Relaxed structures from a DFT study of O3 adsorbed on Ir(211)

They can include metastable forms and reference structures, such as a clean host or a free molecule. Learned potentials proposed many of the starting structures, and made any amorphous part.

A slab (Ir72O3), relaxed in rev-vdW-DF2 with the first 36 atoms held:
75
Lattice="10.5678 0 0 -2.1136 10.3543 0 0 0 25" pbc="T T F"
Ir 9.511 0.863 6
Ir 7.397 2.589 6
Ir 5.284 4.314 6
Ir 3.17 6.04 6
Ir 1.057 7.766 6
Ir -1.057 9.492 6
Ir 3.523 0 6.788
Ir 1.409 1.726 6.788
Ir -0.705 3.451 6.788
Ir 7.75 5.177 6.788
Ir 5.636 6.903 6.788
Ir 3.523 8.629 6.788
Ir 5.988 0.863 7.575
Ir 3.875 2.589 7.575
Ir 1.761 4.314 7.575
Ir -0.352 6.04 7.575
Ir 8.102 7.766 7.575
Ir 5.988 9.492 7.575
Ir 0 0 8.363
Ir 8.454 1.726 8.363
Ir 6.341 3.451 8.363
Ir 4.227 5.177 8.363
Ir 2.114 6.903 8.363
Ir 0 8.629 8.363
Ir 2.466 0.863 9.151
Ir 0.352 2.589 9.151
Ir 8.806 4.314 9.151
Ir 6.693 6.04 9.151
Ir 4.579 7.766 9.151
Ir 2.466 9.492 9.151
Ir 7.045 0 9.938
Ir 4.932 1.726 9.938
Ir 2.818 3.451 9.938
Ir 0.705 5.177 9.938
Ir -1.409 6.903 9.938
Ir 7.045 8.629 9.938
Ir 9.496 0.846 10.716
Ir 7.384 2.572 10.718
Ir 5.273 4.296 10.713
Ir 3.155 6.012 10.715
Ir 1.032 7.74 10.721
Ir -1.077 9.472 10.717
Ir 1.39 1.707 11.453
Ir 9.848 3.434 11.458
Ir 7.737 5.156 11.46
Ir 5.623 6.879 11.454
Ir 3.495 8.595 11.458
Ir 1.386 10.328 11.454
Ir 5.999 0.871 12.25
Ir 3.872 2.598 12.252
Ir 1.75 4.338 12.29
Ir -0.344 6.044 12.327
Ir 8.121 7.76 12.267
Ir 6.001 9.497 12.257
Ir 0.006 0.003 13.139
Ir 8.462 1.736 13.145
Ir 6.345 3.455 13.14
Ir 4.235 5.184 13.136
Ir 2.118 6.905 13.11
Ir 0.002 8.632 13.127
Ir 2.457 0.836 13.77
Ir 0.354 2.574 13.776
Ir 8.803 4.305 13.78
Ir 6.672 6.03 13.773
Ir 4.567 7.755 13.77
Ir 2.462 9.485 13.77
Ir 4.879 1.65 14.496
Ir 2.83 3.337 14.499
Ir 6.955 8.592 14.491
Ir 4.867 10.283 14.497
Ir 0.688 5.089 14.612
Ir 9.077 6.895 14.598
O 1.105 5.407 16.268
O 9.093 7.144 16.498
O -1.146 6.317 17.41

A slab (Ir72O3), relaxed in rev-vdW-DF2 with the first 36 atoms held:
75
Lattice="10.5678 0 0 -2.1136 10.3543 0 0 0 25" pbc="T T F"
Ir 9.511 0.863 6
Ir 7.397 2.589 6
Ir 5.284 4.314 6
Ir 3.17 6.04 6
Ir 1.057 7.766 6
Ir -1.057 9.492 6
Ir 3.523 0 6.788
Ir 1.409 1.726 6.788
Ir -0.705 3.451 6.788
Ir 7.75 5.177 6.788
Ir 5.636 6.903 6.788
Ir 3.523 8.629 6.788
Ir 5.988 0.863 7.575
Ir 3.875 2.589 7.575
Ir 1.761 4.314 7.575
Ir -0.352 6.04 7.575
Ir 8.102 7.766 7.575
Ir 5.988 9.492 7.575
Ir 0 0 8.363
Ir 8.454 1.726 8.363
Ir 6.341 3.451 8.363
Ir 4.227 5.177 8.363
Ir 2.114 6.903 8.363
Ir 0 8.629 8.363
Ir 2.466 0.863 9.151
Ir 0.352 2.589 9.151
Ir 8.806 4.314 9.151
Ir 6.693 6.04 9.151
Ir 4.579 7.766 9.151
Ir 2.466 9.492 9.151
Ir 7.045 0 9.938
Ir 4.932 1.726 9.938
Ir 2.818 3.451 9.938
Ir 0.705 5.177 9.938
Ir -1.409 6.903 9.938
Ir 7.045 8.629 9.938
Ir 9.491 0.838 10.724
Ir 7.375 2.57 10.718
Ir 5.269 4.297 10.717
Ir 3.156 6.023 10.719
Ir 1.043 7.748 10.717
Ir -1.071 9.466 10.718
Ir 1.386 1.696 11.457
Ir 9.839 3.423 11.457
Ir 7.73 5.159 11.456
Ir 5.618 6.882 11.456
Ir 3.506 8.607 11.456
Ir 1.395 10.331 11.456
Ir 6.011 0.856 12.283
Ir 3.888 2.592 12.256
Ir 1.769 4.323 12.254
Ir -0.351 6.054 12.256
Ir 8.091 7.787 12.283
Ir 5.987 9.489 12.285
Ir 8.45 1.726 13.13
Ir 6.346 3.462 13.144
Ir 4.231 5.183 13.147
Ir 2.118 6.908 13.147
Ir 0.01 8.636 13.144
Ir -2.113 10.35 13.13
Ir 2.445 0.856 13.773
Ir 0.347 2.583 13.775
Ir 8.804 4.293 13.773
Ir 6.69 6.042 13.775
Ir 4.56 7.742 13.774
Ir 2.469 9.489 13.775
Ir 4.846 1.68 14.498
Ir 2.762 3.379 14.499
Ir 0.645 5.108 14.499
Ir 9.131 6.81 14.498
Ir 7.044 8.551 14.581
Ir 4.856 10.338 14.581
O 7.254 0.015 16.475
O 7.018 8.836 16.475
O 5.961 9.458 17.21

A slab (Ir72O3), relaxed in rev-vdW-DF2 with the first 36 atoms held:
75
Lattice="10.5678 0 0 -2.1136 10.3543 0 0 0 25" pbc="T T F"
Ir 9.511 0.863 6
Ir 7.397 2.589 6
Ir 5.284 4.314 6
Ir 3.17 6.04 6
Ir 1.057 7.766 6
Ir -1.057 9.492 6
Ir 3.523 0 6.788
Ir 1.409 1.726 6.788
Ir -0.705 3.451 6.788
Ir 7.75 5.177 6.788
Ir 5.636 6.903 6.788
Ir 3.523 8.629 6.788
Ir 5.988 0.863 7.575
Ir 3.875 2.589 7.575
Ir 1.761 4.314 7.575
Ir -0.352 6.04 7.575
Ir 8.102 7.766 7.575
Ir 5.988 9.492 7.575
Ir 0 0 8.363
Ir 8.454 1.726 8.363
Ir 6.341 3.451 8.363
Ir 4.227 5.177 8.363
Ir 2.114 6.903 8.363
Ir 0 8.629 8.363
Ir 2.466 0.863 9.151
Ir 0.352 2.589 9.151
Ir 8.806 4.314 9.151
Ir 6.693 6.04 9.151
Ir 4.579 7.766 9.151
Ir 2.466 9.492 9.151
Ir 7.045 0 9.938
Ir 4.932 1.726 9.938
Ir 2.818 3.451 9.938
Ir 0.705 5.177 9.938
Ir -1.409 6.903 9.938
Ir 7.045 8.629 9.938
Ir 9.495 0.848 10.713
Ir 7.384 2.572 10.718
Ir 5.271 4.297 10.715
Ir 3.156 6.016 10.717
Ir 1.037 7.737 10.721
Ir -1.081 9.471 10.715
Ir 1.388 1.708 11.454
Ir 9.845 3.435 11.46
Ir 7.736 5.159 11.458
Ir 5.621 6.88 11.453
Ir 3.501 8.601 11.454
Ir 1.382 10.321 11.458
Ir 5.994 0.875 12.25
Ir 3.878 2.602 12.257
Ir 1.752 4.332 12.267
Ir -0.35 6.049 12.327
Ir 8.127 7.759 12.29
Ir 5.998 9.491 12.252
Ir 0.005 0.009 13.136
Ir 8.457 1.731 13.14
Ir 6.349 3.461 13.145
Ir 4.229 5.184 13.14
Ir 2.116 6.906 13.127
Ir 0.001 8.633 13.11
Ir 2.458 0.848 13.77
Ir 0.346 2.566 13.773
Ir 8.798 4.309 13.78
Ir 6.678 6.039 13.776
Ir 4.555 7.752 13.77
Ir 2.46 9.487 13.77
Ir 4.874 1.648 14.497
Ir 2.8 3.356 14.491
Ir 6.931 8.617 14.499
Ir 4.868 10.288 14.496
Ir 0.713 5.095 14.597
Ir 9.075 6.869 14.611
O -1.268 7.343 16.268
O 0.939 5.151 16.499
O 0.054 5.294 17.404

A slab (Ir72O3), relaxed in rev-vdW-DF2 with the first 36 atoms held:
75
Lattice="10.5678 0 0 -2.1136 10.3543 0 0 0 25" pbc="T T F"
Ir 9.511 0.863 6
Ir 7.397 2.589 6
Ir 5.284 4.314 6
Ir 3.17 6.04 6
Ir 1.057 7.766 6
Ir -1.057 9.492 6
Ir 3.523 0 6.788
Ir 1.409 1.726 6.788
Ir -0.705 3.451 6.788
Ir 7.75 5.177 6.788
Ir 5.636 6.903 6.788
Ir 3.523 8.629 6.788
Ir 5.988 0.863 7.575
Ir 3.875 2.589 7.575
Ir 1.761 4.314 7.575
Ir -0.352 6.04 7.575
Ir 8.102 7.766 7.575
Ir 5.988 9.492 7.575
Ir 0 0 8.363
Ir 8.454 1.726 8.363
Ir 6.341 3.451 8.363
Ir 4.227 5.177 8.363
Ir 2.114 6.903 8.363
Ir 0 8.629 8.363
Ir 2.466 0.863 9.151
Ir 0.352 2.589 9.151
Ir 8.806 4.314 9.151
Ir 6.693 6.04 9.151
Ir 4.579 7.766 9.151
Ir 2.466 9.492 9.151
Ir 7.045 0 9.938
Ir 4.932 1.726 9.938
Ir 2.818 3.451 9.938
Ir 0.705 5.177 9.938
Ir -1.409 6.903 9.938
Ir 7.045 8.629 9.938
Ir 9.495 0.841 10.716
Ir 7.378 2.569 10.718
Ir 5.27 4.291 10.708
Ir 3.15 6.028 10.736
Ir 1.037 7.737 10.739
Ir -1.073 9.473 10.701
Ir 1.391 1.707 11.456
Ir 9.842 3.432 11.457
Ir 7.737 5.155 11.46
Ir 5.614 6.872 11.457
Ir 3.495 8.6 11.463
Ir 1.384 10.335 11.452
Ir 1.763 4.311 12.239
Ir 5.991 0.874 12.257
Ir 3.861 2.618 12.286
Ir -0.319 6.023 12.321
Ir 8.117 7.766 12.257
Ir 5.993 9.501 12.251
Ir 8.451 1.727 13.128
Ir 6.326 3.46 13.131
Ir 4.229 5.162 13.125
Ir 2.15 6.956 13.145
Ir -0.007 8.64 13.11
Ir -2.099 10.342 13.139
Ir 2.457 0.856 13.774
Ir 0.308 2.549 13.757
Ir 8.789 4.283 13.786
Ir 6.674 6.02 13.774
Ir 4.615 7.777 13.778
Ir 2.465 9.526 13.781
Ir 4.89 1.659 14.506
Ir 9.046 6.841 14.516
Ir 7.006 8.557 14.503
Ir 4.881 10.295 14.501
Ir 2.772 3.364 14.596
Ir 0.541 4.991 14.726
O 1.716 6.505 14.98
O 2.324 3.757 16.426
O 1.086 4.413 16.542

A slab (Ir72O3), relaxed in rev-vdW-DF2 with the first 36 atoms held:
75
Lattice="10.5678 0 0 -2.1136 10.3543 0 0 0 25" pbc="T T F"
Ir 9.511 0.863 6
Ir 7.397 2.589 6
Ir 5.284 4.314 6
Ir 3.17 6.04 6
Ir 1.057 7.766 6
Ir -1.057 9.492 6
Ir 3.523 0 6.788
Ir 1.409 1.726 6.788
Ir -0.705 3.451 6.788
Ir 7.75 5.177 6.788
Ir 5.636 6.903 6.788
Ir 3.523 8.629 6.788
Ir 5.988 0.863 7.575
Ir 3.875 2.589 7.575
Ir 1.761 4.314 7.575
Ir -0.352 6.04 7.575
Ir 8.102 7.766 7.575
Ir 5.988 9.492 7.575
Ir 0 0 8.363
Ir 8.454 1.726 8.363
Ir 6.341 3.451 8.363
Ir 4.227 5.177 8.363
Ir 2.114 6.903 8.363
Ir 0 8.629 8.363
Ir 2.466 0.863 9.151
Ir 0.352 2.589 9.151
Ir 8.806 4.314 9.151
Ir 6.693 6.04 9.151
Ir 4.579 7.766 9.151
Ir 2.466 9.492 9.151
Ir 7.045 0 9.938
Ir 4.932 1.726 9.938
Ir 2.818 3.451 9.938
Ir 0.705 5.177 9.938
Ir -1.409 6.903 9.938
Ir 7.045 8.629 9.938
Ir 9.492 0.843 10.714
Ir 7.383 2.572 10.714
Ir 5.27 4.297 10.72
Ir 3.159 6.02 10.713
Ir 1.045 7.737 10.716
Ir -1.08 9.466 10.719
Ir 1.388 1.699 11.45
Ir 9.846 3.432 11.453
Ir 7.732 5.155 11.46
Ir 5.624 6.882 11.46
Ir 3.509 8.605 11.452
Ir 1.384 10.318 11.46
Ir 6 0.868 12.254
Ir 3.885 2.595 12.252
Ir 1.76 4.323 12.252
Ir -0.364 6.063 12.29
Ir 8.118 7.768 12.315
Ir 6.013 9.486 12.271
Ir 0.003 0.009 13.123
Ir 8.457 1.732 13.138
Ir 6.346 3.453 13.138
Ir 4.234 5.181 13.143
Ir 2.125 6.909 13.139
Ir 0.004 8.629 13.114
Ir 2.461 0.856 13.77
Ir 0.345 2.558 13.769
Ir 8.806 4.292 13.774
Ir 6.692 6.036 13.784
Ir 4.559 7.749 13.776
Ir 2.458 9.477 13.771
Ir 4.868 1.651 14.498
Ir 2.766 3.373 14.496
Ir 0.716 5.061 14.498
Ir 4.848 10.309 14.492
Ir 9.143 6.807 14.614
Ir 6.966 8.614 14.576
O -0.991 7.069 16.276
O 7.266 9.199 16.375
O 8.384 9.553 16.878

A slab (Ir72O3), relaxed in rev-vdW-DF2 with the first 36 atoms held:
75
Lattice="10.5678 0 0 -2.1136 10.3543 0 0 0 25" pbc="T T F"
Ir 9.511 0.863 6
Ir 7.397 2.589 6
Ir 5.284 4.314 6
Ir 3.17 6.04 6
Ir 1.057 7.766 6
Ir -1.057 9.492 6
Ir 3.523 0 6.788
Ir 1.409 1.726 6.788
Ir -0.705 3.451 6.788
Ir 7.75 5.177 6.788
Ir 5.636 6.903 6.788
Ir 3.523 8.629 6.788
Ir 5.988 0.863 7.575
Ir 3.875 2.589 7.575
Ir 1.761 4.314 7.575
Ir -0.352 6.04 7.575
Ir 8.102 7.766 7.575
Ir 5.988 9.492 7.575
Ir 0 0 8.363
Ir 8.454 1.726 8.363
Ir 6.341 3.451 8.363
Ir 4.227 5.177 8.363
Ir 2.114 6.903 8.363
Ir 0 8.629 8.363
Ir 2.466 0.863 9.151
Ir 0.352 2.589 9.151
Ir 8.806 4.314 9.151
Ir 6.693 6.04 9.151
Ir 4.579 7.766 9.151
Ir 2.466 9.492 9.151
Ir 7.045 0 9.938
Ir 4.932 1.726 9.938
Ir 2.818 3.451 9.938
Ir 0.705 5.177 9.938
Ir -1.409 6.903 9.938
Ir 7.045 8.629 9.938
Ir 9.487 0.837 10.721
Ir 7.378 2.569 10.717
Ir 5.269 4.298 10.715
Ir 3.157 6.024 10.718
Ir 1.046 7.748 10.713
Ir -1.072 9.464 10.715
Ir 1.382 1.692 11.458
Ir 9.841 3.425 11.453
Ir 7.731 5.158 11.453
Ir 5.621 6.885 11.458
Ir 3.51 8.608 11.46
Ir 1.396 10.331 11.454
Ir 1.773 4.323 12.25
Ir 6.008 0.857 12.267
Ir 3.888 2.594 12.257
Ir -0.355 6.05 12.252
Ir 8.091 7.789 12.291
Ir 5.997 9.495 12.327
Ir 0.005 0.002 13.11
Ir 8.457 1.728 13.127
Ir 6.347 3.454 13.14
Ir 4.235 5.187 13.145
Ir 2.118 6.906 13.14
Ir 0.008 8.635 13.136
Ir 2.454 0.852 13.77
Ir 0.349 2.582 13.77
Ir 8.798 4.287 13.769
Ir 6.695 6.024 13.775
Ir 4.576 7.756 13.78
Ir 2.445 9.481 13.773
Ir 4.842 1.688 14.491
Ir 2.754 3.38 14.497
Ir 0.653 5.101 14.496
Ir 9.171 6.788 14.499
Ir 7.029 8.539 14.611
Ir 4.85 10.346 14.597
O 7.455 8.849 16.267
O 6.97 0.21 16.5
O 5.172 9.714 17.395
